Relaxed structures from a DFT study of these cases:
- the reaction Zr* + F* + NH3(g) → Zr(NH2)* + HF(g) at a top Zr atom (originally bonded to 6 F) on β-ZrF4(100)
- the reaction Zr(NH2)* + 3 F* → Zr vacancy + ZrF3(NH2)(g) at a top Zr atom (originally bonded to 6 F) on β-ZrF4(100)
- the reaction Zr* + 4 F* → Zr vacancy + ZrF4(g) at a top Zr atom (originally bonded to 6 F) on β-ZrF4(100)
- the reaction Zr* + 4 F* + NH3(g) → Zr vacancy + ZrF3(NH2)(g) + HF(g) at a top Zr atom (originally bonded to 6 F) on β-ZrF4(100)
- the etch reaction ZrF4(s) + NH3(g) → ZrF3(NH2)(g) + HF(g) of bulk ZrF4 (C2/c)
- a top Zr atom (originally bonded to 6 F) carrying 1 NH2 (the surface has 1 F fewer) on β-ZrF4(100)

They can include metastable forms and reference structures, such as a clean host or a free molecule. Learned potentials proposed many of the starting structures, and made any amorphous part.

A slab (127 F, 2 H, 1 N and 32 Zr atoms), relaxed in r2SCAN+rVV10 with the first 54 atoms held:
162
Lattice="12.5928 0 0 3.1541 12.1914 0 0 0 32.5" pbc="T T F"
F 8.293 0.229 6.013
F 3.203 1.425 6
F 3.574 6.325 6.014
F 11.076 7.521 6
F 10.513 4.226 6.604
F 6.764 6.041 6.618
F 5.794 10.322 6.604
F 14.638 12.137 6.618
F 1.495 4.386 6.896
F 9.369 10.482 6.896
F 5.878 0.895 7.079
F 13.751 6.991 7.079
F 4.005 3.724 7.285
F 11.879 9.819 7.285
Zr 4.113 1.719 7.613
Zr 2.83 5.574 7.57
Zr 11.987 7.815 7.613
Zr 10.704 11.67 7.57
F 10.845 2.102 8.087
F 6.126 8.197 8.088
F 8.74 5.354 8.188
F 4.021 11.45 8.188
F 11.486 5.972 8.32
F 6.767 12.068 8.32
F 4.787 5.819 8.4
F 12.66 11.915 8.4
Zr 11.532 0.152 8.48
Zr 10.416 4.125 8.471
Zr 6.812 6.248 8.48
Zr 5.697 10.221 8.471
F 7.436 0.999 9.049
F 2.662 2.151 9
F 2.717 7.094 9.049
F 10.536 8.247 9.001
F 0.376 1.393 9.327
F 5.309 2.244 9.284
F 8.855 3.015 9.265
F 12.305 3.808 9.312
F 6.688 4.335 9.289
F 8.249 7.488 9.327
F 13.182 8.34 9.285
F 4.135 9.111 9.265
F 7.586 9.904 9.312
F 14.561 10.431 9.289
F 2.225 4.56 9.396
F 10.1 10.656 9.396
F 10.72 0.757 10.428
Zr 7.088 2.545 10.386
Zr 1.327 2.974 10.4
F 10.132 5.055 10.414
F 6.001 6.853 10.428
Zr 2.369 8.641 10.386
Zr 9.201 9.069 10.4
F 5.413 11.15 10.414
F 6.193 0.958 11.441
F 1.834 1.193 11.446
F 14.089 7.047 11.438
F 9.707 7.288 11.445
F 8.636 1.642 11.491
F 3.1 3.341 11.486
F 8.028 4.056 11.461
F 13.392 4.638 11.546
F 3.923 7.741 11.492
F 10.956 9.439 11.509
F 13.493 9.579 11.549
F 3.31 10.15 11.461
F 8.673 10.744 11.535
F 12.282 2.459 11.565
F 5.624 3.468 11.564
F 7.565 8.555 11.566
Zr 9.382 5.393 12.341
Zr 4.663 11.485 12.344
F 12.211 0.094 12.364
Zr 10.608 1.465 12.366
F 10.288 3.486 12.383
F 7.495 6.195 12.366
Zr 5.888 7.561 12.369
F 5.577 9.584 12.384
F 12.96 11.785 12.749
F 5.092 5.686 12.753
F 11.385 5.682 12.769
F 6.673 11.78 12.783
F 2.693 5.189 13.12
F 12.477 7.883 13.123
F 10.561 11.266 13.146
F 4.602 1.789 13.202
Zr 4.296 3.819 13.173
Zr 13.398 5.991 13.157
Zr 12.18 9.913 13.177
Zr 8.686 12.082 13.156
F 6.92 1.28 13.931
F 1.505 0.654 13.956
F 9.31 1.797 13.985
F 2.628 2.863 14.009
F 8.623 4.347 14.022
F 9.386 6.768 13.962
F 2.179 7.352 13.978
F 4.581 7.886 13.985
F 8.375 10.112 14.008
F 3.909 10.419 14.018
F 11.812 1.861 14.078
F 6.224 3.672 14.07
F 13.07 4.074 14.059
F 7.082 7.952 14.086
F 10.577 8.934 14.1
F 14.089 9.736 14.062
F 4.931 0.136 15.114
Zr 0.976 2.31 15.134
Zr 7.815 2.731 15.109
F 4.151 4.599 15.112
F 12.708 6.319 15.09
Zr 8.848 8.409 15.138
Zr 3.099 8.817 15.128
F 12.053 10.744 15.113
F 9.57 3.198 16.125
F 8.201 0.955 16.195
F 2.686 1.487 16.153
F 6.04 2.199 16.177
F 8.086 6.759 16.223
F 3.502 7.027 16.207
F 13.94 8.306 16.228
F 4.85 9.253 16.168
F 9.742 10.023 16.248
F 0.319 0.699 16.26
F 1.877 3.873 16.278
F 10.452 7.573 16.277
F 15.242 10.376 16.423
F 12.141 3.044 16.458
F 7.348 4.216 16.522
F 7.441 9.144 16.474
Zr 4.504 1.114 17.045
Zr 12.362 7.22 17.044
Zr 11.217 11.241 17.038
Zr 3.335 5.126 17.057
F 6.704 11.461 17.133
F 11.451 5.365 17.151
F 5.386 5.703 17.211
F 13.252 11.851 17.193
F 11.971 9.309 17.32
F 4.12 3.207 17.368
F 14.071 6.047 17.414
F 9.378 12.163 17.474
Zr 10.708 3.515 17.949
Zr 7.303 5.733 17.902
Zr 15.16 11.812 17.915
Zr 6 9.624 17.965
F 9.215 5.139 18.225
F 4.479 11.189 18.271
F 11.616 1.558 18.441
F 6.952 7.651 18.434
F 9.196 2.555 18.625
F 4.538 8.638 18.716
F 4.267 1.115 18.908
F 3.441 5.226 18.927
F 12.201 7.249 18.916
F 11.384 11.286 18.919
F 11.597 4.055 19.521
F 6.798 4.961 19.537
F 6.946 10.15 19.507
N 14.575 10.754 19.5
H 13.627 10.755 19.865
H 15.14 10.103 20.035

A slab (127 F, 2 H, 1 N and 32 Zr atoms), relaxed in r2SCAN+rVV10 with the first 54 atoms held:
162
Lattice="12.5928 0 0 3.1541 12.1914 0 0 0 32.5" pbc="T T F"
F 8.293 0.229 6.013
F 3.203 1.425 6
F 3.574 6.325 6.014
F 11.076 7.521 6
F 10.513 4.226 6.604
F 6.764 6.041 6.618
F 5.794 10.322 6.604
F 14.638 12.137 6.618
F 1.495 4.386 6.896
F 9.369 10.482 6.896
F 5.878 0.895 7.079
F 13.751 6.991 7.079
F 4.005 3.724 7.285
F 11.879 9.819 7.285
Zr 4.113 1.719 7.613
Zr 2.83 5.574 7.57
Zr 11.987 7.815 7.613
Zr 10.704 11.67 7.57
F 10.845 2.102 8.087
F 6.126 8.197 8.088
F 8.74 5.354 8.188
F 4.021 11.45 8.188
F 11.486 5.972 8.32
F 6.767 12.068 8.32
F 4.787 5.819 8.4
F 12.66 11.915 8.4
Zr 11.532 0.152 8.48
Zr 10.416 4.125 8.471
Zr 6.812 6.248 8.48
Zr 5.697 10.221 8.471
F 7.436 0.999 9.049
F 2.662 2.151 9
F 2.717 7.094 9.049
F 10.536 8.247 9.001
F 0.376 1.393 9.327
F 5.309 2.244 9.284
F 8.855 3.015 9.265
F 12.305 3.808 9.312
F 6.688 4.335 9.289
F 8.249 7.488 9.327
F 13.182 8.34 9.285
F 4.135 9.111 9.265
F 7.586 9.904 9.312
F 14.561 10.431 9.289
F 2.225 4.56 9.396
F 10.1 10.656 9.396
F 10.72 0.757 10.428
Zr 7.088 2.545 10.386
Zr 1.327 2.974 10.4
F 10.132 5.055 10.414
F 6.001 6.853 10.428
Zr 2.369 8.641 10.386
Zr 9.201 9.069 10.4
F 5.413 11.15 10.414
F 6.184 0.959 11.434
F 14.086 7.042 11.433
F 9.705 7.288 11.444
F 1.836 1.195 11.452
F 8.634 1.637 11.49
F 3.105 3.351 11.475
F 8.03 4.052 11.463
F 3.922 7.742 11.493
F 10.958 9.438 11.505
F 3.313 10.151 11.46
F 8.664 10.746 11.526
F 12.284 2.456 11.571
F 5.622 3.468 11.56
F 13.398 4.632 11.554
F 7.563 8.556 11.563
F 13.504 9.573 11.562
Zr 9.382 5.394 12.343
Zr 4.661 11.483 12.345
F 12.21 0.094 12.361
Zr 10.604 1.462 12.364
F 10.29 3.484 12.384
F 7.493 6.191 12.361
Zr 5.89 7.56 12.369
F 5.575 9.584 12.389
F 12.963 11.781 12.745
F 5.087 5.686 12.754
F 11.387 5.684 12.766
F 6.667 11.784 12.786
F 2.691 5.195 13.139
F 12.475 7.885 13.125
F 10.561 11.271 13.123
Zr 8.687 12.08 13.145
F 4.594 1.791 13.208
Zr 4.293 3.817 13.167
Zr 13.398 5.997 13.156
Zr 12.177 9.915 13.184
F 6.917 1.28 13.918
F 1.487 0.642 13.968
F 9.307 1.788 13.982
F 2.588 2.864 13.959
F 8.629 4.343 14.021
F 9.386 6.766 13.959
F 2.181 7.375 13.96
F 4.582 7.884 13.986
F 8.375 10.117 14.002
F 3.901 10.416 14.025
F 11.805 1.844 14.093
F 6.229 3.677 14.052
F 13.044 4.078 14.069
F 7.084 7.95 14.08
F 10.567 8.937 14.088
F 14.084 9.747 14.098
F 4.938 0.138 15.104
Zr 0.969 2.317 15.119
Zr 7.809 2.728 15.102
F 4.146 4.547 15.118
F 12.734 6.333 15.091
Zr 8.846 8.411 15.144
Zr 3.107 8.81 15.134
F 12.03 10.745 15.099
F 2.694 1.512 16.094
F 9.572 3.182 16.12
F 8.168 0.961 16.201
F 6.017 2.213 16.156
F 8.094 6.751 16.217
F 3.5 6.998 16.184
F 4.857 9.24 16.167
F 9.741 10.033 16.249
F 0.351 0.68 16.314
F 1.869 3.871 16.271
F 10.464 7.58 16.266
F 13.964 8.312 16.252
F 12.14 3.015 16.471
F 7.356 4.213 16.506
F 7.446 9.137 16.462
F 2.697 10.365 16.501
Zr 4.489 1.1 17.008
Zr 12.366 7.225 17.048
F 6.637 11.46 17.004
Zr 3.334 5.112 17.063
F 11.454 5.361 17.112
Zr 11.215 11.246 17.054
F 13.24 11.832 17.149
F 5.381 5.68 17.199
F 11.979 9.311 17.325
F 4.112 3.183 17.39
F 14.073 6.043 17.42
F 9.335 12.182 17.492
Zr 10.7 3.537 17.939
Zr 7.3 5.726 17.899
Zr 15.18 11.834 17.92
Zr 6.001 9.653 17.969
F 9.227 5.151 18.217
F 6.944 7.613 18.444
F 11.612 1.541 18.459
F 9.203 2.573 18.633
F 4.551 8.64 18.716
N 4.589 11.343 18.699
F 4.005 1.032 18.84
H 5.227 12.135 18.799
F 3.441 5.212 18.931
F 12.164 7.219 18.911
F 11.334 11.313 18.922
F 7.173 10.115 19.381
F 14.519 10.843 19.383
F 11.633 4.053 19.492
F 6.8 4.867 19.493
H 4.405 11.019 19.651

A slab (127 F, 2 H, 1 N and 32 Zr atoms), relaxed in r2SCAN+rVV10 with the first 54 atoms held:
162
Lattice="12.5928 0 0 3.1541 12.1914 0 0 0 32.5" pbc="T T F"
F 8.293 0.229 6.013
F 3.203 1.425 6
F 3.574 6.325 6.014
F 11.076 7.521 6
F 10.513 4.226 6.604
F 6.764 6.041 6.618
F 5.794 10.322 6.604
F 14.638 12.137 6.618
F 1.495 4.386 6.896
F 9.369 10.482 6.896
F 5.878 0.895 7.079
F 13.751 6.991 7.079
F 4.005 3.724 7.285
F 11.879 9.819 7.285
Zr 4.113 1.719 7.613
Zr 2.83 5.574 7.57
Zr 11.987 7.815 7.613
Zr 10.704 11.67 7.57
F 10.845 2.102 8.087
F 6.126 8.197 8.088
F 8.74 5.354 8.188
F 4.021 11.45 8.188
F 11.486 5.972 8.32
F 6.767 12.068 8.32
F 4.787 5.819 8.4
F 12.66 11.915 8.4
Zr 11.532 0.152 8.48
Zr 10.416 4.125 8.471
Zr 6.812 6.248 8.48
Zr 5.697 10.221 8.471
F 7.436 0.999 9.049
F 2.662 2.151 9
F 2.717 7.094 9.049
F 10.536 8.247 9.001
F 0.376 1.393 9.327
F 5.309 2.244 9.284
F 8.855 3.015 9.265
F 12.305 3.808 9.312
F 6.688 4.335 9.289
F 8.249 7.488 9.327
F 13.182 8.34 9.285
F 4.135 9.111 9.265
F 7.586 9.904 9.312
F 14.561 10.431 9.289
F 2.225 4.56 9.396
F 10.1 10.656 9.396
F 10.72 0.757 10.428
Zr 7.088 2.545 10.386
Zr 1.327 2.974 10.4
F 10.132 5.055 10.414
F 6.001 6.853 10.428
Zr 2.369 8.641 10.386
Zr 9.201 9.069 10.4
F 5.413 11.15 10.414
F 6.185 0.949 11.429
F 9.721 7.304 11.449
F 10.992 9.452 11.442
F 1.829 1.19 11.456
F 8.637 1.641 11.491
F 3.095 3.323 11.495
F 8.029 4.06 11.462
F 13.385 4.64 11.541
F 14.076 7.063 11.458
F 3.924 7.742 11.485
F 13.492 9.587 11.524
F 3.311 10.149 11.464
F 12.282 2.461 11.564
F 5.625 3.457 11.576
F 7.56 8.559 11.562
F 8.696 10.727 11.56
Zr 9.385 5.41 12.34
F 12.221 0.099 12.364
Zr 10.618 1.469 12.374
F 10.294 3.497 12.378
F 7.494 6.203 12.358
Zr 5.888 7.56 12.371
F 5.576 9.587 12.402
Zr 4.668 11.485 12.351
F 5.091 5.68 12.74
F 11.385 5.683 12.779
F 6.682 11.795 12.779
F 12.972 11.783 12.776
F 2.69 5.169 13.095
Zr 12.171 9.89 13.109
F 10.579 11.299 13.139
F 4.602 1.788 13.209
Zr 4.285 3.819 13.18
Zr 13.395 5.963 13.175
F 12.471 7.874 13.172
Zr 8.698 12.101 13.163
F 6.932 1.338 13.893
F 10.461 8.951 13.928
F 1.521 0.636 13.993
F 9.327 1.838 13.972
F 8.615 4.369 14.004
F 9.364 6.767 13.976
F 2.179 7.313 13.983
F 4.565 7.863 13.967
F 14.109 9.725 14.018
F 8.323 10.182 14.044
F 3.889 10.43 14.022
F 11.836 1.849 14.093
F 2.658 2.844 14.075
F 6.193 3.697 14.095
F 13.106 4.03 14.067
F 7.085 7.969 14.092
Zr 7.823 2.781 15.081
F 4.122 4.646 15.109
F 12.717 6.244 15.106
Zr 8.847 8.472 15.145
Zr 3.087 8.809 15.107
F 12.017 10.555 15.059
F 5.035 0.186 15.164
Zr 0.99 2.266 15.192
F 8.251 0.985 16.095
F 9.563 3.233 16.127
F 13.838 8.292 16.137
F 4.88 9.261 16.059
F 2.728 1.451 16.229
F 6.138 2.221 16.243
F 3.456 7.052 16.23
F 10.551 7.657 16.179
F 9.817 10.053 16.231
F 0.273 0.678 16.323
F 1.875 3.848 16.328
F 8.183 6.832 16.285
F 7.356 4.316 16.448
F 13.488 11.942 16.37
F 12.133 3.052 16.481
F 7.435 9.202 16.483
F 15.223 10.181 16.584
Zr 11.425 11.294 16.908
Zr 12.359 7.213 17.044
Zr 4.603 1.133 17.088
Zr 3.328 5.132 17.062
F 11.407 5.38 17.145
F 5.368 5.724 17.198
F 4.153 3.213 17.345
F 6.867 11.51 17.256
F 14.056 6.051 17.436
F 12.016 9.387 17.452
F 9.658 12.157 17.563
Zr 10.688 3.533 17.942
Zr 7.284 5.78 17.894
Zr 5.878 9.693 17.933
Zr 14.899 11.782 17.866
F 4.433 11.239 18.065
F 9.188 5.12 18.242
F 11.555 1.541 18.429
F 6.899 7.67 18.42
F 9.176 2.531 18.619
F 4.45 8.597 18.563
N 12.594 11.738 18.658
F 3.436 5.192 18.931
F 12.136 7.256 18.912
H 9.241 0.496 18.988
F 4.589 1.194 18.96
F 11.588 4.044 19.515
F 6.784 4.942 19.499
F 14.945 10.766 19.465
H 12.54 11.121 19.464
F 6.747 10.118 19.555

A slab (127 F, 2 H, 1 N and 32 Zr atoms), relaxed in r2SCAN+rVV10 with the first 54 atoms held:
162
Lattice="12.5928 0 0 3.1541 12.1914 0 0 0 32.5" pbc="T T F"
F 8.293 0.229 6.013
F 3.203 1.425 6
F 3.574 6.325 6.014
F 11.076 7.521 6
F 10.513 4.226 6.604
F 6.764 6.041 6.618
F 5.794 10.322 6.604
F 14.638 12.137 6.618
F 1.495 4.386 6.896
F 9.369 10.482 6.896
F 5.878 0.895 7.079
F 13.751 6.991 7.079
F 4.005 3.724 7.285
F 11.879 9.819 7.285
Zr 4.113 1.719 7.613
Zr 2.83 5.574 7.57
Zr 11.987 7.815 7.613
Zr 10.704 11.67 7.57
F 10.845 2.102 8.087
F 6.126 8.197 8.088
F 8.74 5.354 8.188
F 4.021 11.45 8.188
F 11.486 5.972 8.32
F 6.767 12.068 8.32
F 4.787 5.819 8.4
F 12.66 11.915 8.4
Zr 11.532 0.152 8.48
Zr 10.416 4.125 8.471
Zr 6.812 6.248 8.48
Zr 5.697 10.221 8.471
F 7.436 0.999 9.049
F 2.662 2.151 9
F 2.717 7.094 9.049
F 10.536 8.247 9.001
F 0.376 1.393 9.327
F 5.309 2.244 9.284
F 8.855 3.015 9.265
F 12.305 3.808 9.312
F 6.688 4.335 9.289
F 8.249 7.488 9.327
F 13.182 8.34 9.285
F 4.135 9.111 9.265
F 7.586 9.904 9.312
F 14.561 10.431 9.289
F 2.225 4.56 9.396
F 10.1 10.656 9.396
F 10.72 0.757 10.428
Zr 7.088 2.545 10.386
Zr 1.327 2.974 10.4
F 10.132 5.055 10.414
F 6.001 6.853 10.428
Zr 2.369 8.641 10.386
Zr 9.201 9.069 10.4
F 5.413 11.15 10.414
F 6.206 0.953 11.441
F 1.829 1.195 11.438
F 14.086 7.053 11.45
F 8.636 1.646 11.504
F 12.273 2.462 11.543
F 3.093 3.341 11.496
F 5.616 3.475 11.543
F 8.024 4.054 11.473
F 9.712 7.283 11.452
F 3.924 7.742 11.483
F 10.965 9.436 11.487
F 13.494 9.579 11.548
F 3.306 10.156 11.458
F 8.666 10.736 11.536
F 13.403 4.639 11.559
F 7.574 8.547 11.578
Zr 9.387 5.392 12.347
Zr 4.661 11.485 12.335
F 12.207 0.102 12.381
Zr 10.608 1.468 12.365
F 10.283 3.488 12.375
F 7.499 6.19 12.379
Zr 5.888 7.562 12.375
F 5.581 9.583 12.373
F 5.099 5.683 12.743
F 11.393 5.676 12.792
F 6.67 11.781 12.758
F 12.95 11.794 12.758
F 2.705 5.193 13.135
F 12.472 7.884 13.15
F 10.552 11.258 13.127
F 4.619 1.788 13.166
Zr 4.301 3.819 13.163
Zr 13.413 6 13.175
Zr 12.177 9.91 13.168
Zr 8.674 12.07 13.155
F 1.529 0.673 13.932
F 6.924 1.242 13.949
F 9.324 1.81 14.017
F 11.819 1.944 14.033
F 2.679 2.847 14.048
F 6.241 3.646 14.028
F 9.383 6.742 13.98
F 2.167 7.37 14.002
F 4.571 7.893 13.962
F 10.523 8.928 14.03
F 8.348 10.122 14.038
F 3.93 10.443 14.012
F 13.108 4.083 14.072
F 8.654 4.321 14.058
F 7.087 7.931 14.115
F 14.099 9.761 14.056
F 4.866 0.162 15.092
Zr 0.991 2.293 15.125
Zr 7.786 2.708 15.093
F 4.197 4.619 15.101
F 12.723 6.318 15.125
Zr 8.858 8.402 15.146
F 12.019 10.676 15.1
Zr 3.117 8.868 15.152
F 12.702 0.72 16.084
F 4.922 9.22 16.109
F 8.232 0.952 16.214
F 2.597 1.443 16.224
F 6.038 2.178 16.17
F 1.896 3.892 16.248
F 3.474 7.039 16.192
F 10.527 7.581 16.221
F 13.936 8.369 16.244
F 9.765 9.992 16.248
F 9.476 3.158 16.289
F 8.196 6.713 16.289
F 7.286 4.244 16.445
F 12.2 3.106 16.502
F 7.466 9.09 16.518
F 2.746 10.373 16.47
Zr 3.337 5.136 17.031
Zr 12.404 7.279 17.047
Zr 11.245 11.236 17.045
Zr 4.478 1.094 17.057
F 13.273 11.637 17.147
F 11.431 5.403 17.178
F 5.387 5.775 17.183
F 6.724 11.445 17.182
F 4.115 3.204 17.317
F 14.07 6.054 17.417
F 11.948 9.295 17.422
F 9.376 12.153 17.414
Zr 10.784 3.596 17.868
Zr 7.262 5.703 17.892
Zr 5.979 9.56 17.978
Zr 15.211 11.961 17.981
F 10.678 1.631 18.163
F 9.124 4.818 18.306
F 4.462 10.943 18.267
F 7.106 7.575 18.52
F 4.647 8.331 18.591
F 0.552 1.206 18.672
F 4.386 1.153 18.925
F 3.465 5.206 18.898
F 12.199 7.196 18.918
F 11.351 11.371 18.929
F 6.721 4.779 19.441
F 6.91 10.064 19.541
F 11.434 3.889 19.601
N 14.455 11.08 19.613
H 13.498 10.766 19.731
H 14.953 10.95 20.486

A molecule (3 F, 2 H, 1 N and 1 Zr atoms), relaxed in r2SCAN+rVV10:
7
pbc="F F F"
Zr -0.392 0.489 0.458
F -0.964 1.972 -0.594
F -1.931 -0.418 1.139
F 0.714 0.951 1.941
N 0.657 -0.752 -0.746
H 0.569 -0.812 -1.752
H 1.346 -1.43 -0.446
